Relaxed crystal structures

HfAu4 (Pnma), relaxed in r2SCAN:
{"group": "Pnma", "cell": {"a": 5.06, "b": 4.896, "c": 14.4}, "sites": [["Hf", "4c", 0.1554, 0.25, 0.0987], ["Au", "4c", 0.1573, 0.25, 0.9003], ["Au", "4c", 0.1563, 0.25, 0.2983], ["Au", "4c", 0.1604, 0.25, 0.4988], ["Au", "4c", 0.1757, 0.25, 0.6956]]}

HfAu5 (C2/m), relaxed in r2SCAN:
{"group": "C2/m", "cell": {"a": 9.264, "b": 3.925, "c": 6.234, "beta": 107.13}, "sites": [["Hf", "2a", 0, 0, 0], ["Au", "2c", 0, 0, 0.5], ["Au", "4i", 0.3296, 0, 0.1627], ["Au", "4i", 0.3438, 0, 0.6743]]}

Hf7Au10 (Cmce), relaxed in r2SCAN:
{"group": "Cmce", "cell": {"a": 13.317, "b": 9.812, "c": 9.83}, "sites": [["Hf", "4a", 0, 0, 0], ["Hf", "8d", 0.3103, 0, 0], ["Hf", "8e", 0.25, 0.2453, 0.25], ["Hf", "8f", 0, 0.1865, 0.312], ["Au", "8f", 0, 0.1054, 0.6027], ["Au", "16g", 0.1461, 0.0026, 0.7923], ["Au", "16g", 0.1469, 0.2059, 1.0001]]}

Hf3Au4 (I4/mmm), relaxed in r2SCAN:
{"group": "I4/mmm", "cell": {"a": 3.512, "c": 21.42}, "sites": [["Hf", "2a", 0, 0, 0], ["Hf", "4e", 0, 0, 0.2934], ["Au", "4e", 0, 0, 0.1394], ["Au", "4e", 0, 0, 0.4322]]}

Hf5Au3 (P4/mmm), relaxed in r2SCAN:
{"group": "P4/mmm", "cell": {"a": 3.23, "c": 15.382}, "sites": [["Hf", "1a", 0, 0, 0], ["Hf", "2g", 0, 0, 0.2439], ["Hf", "2h", 0.5, 0.5, 0.3771], ["Au", "1b", 0, 0, 0.5], ["Au", "2h", 0.5, 0.5, 0.1248]]}
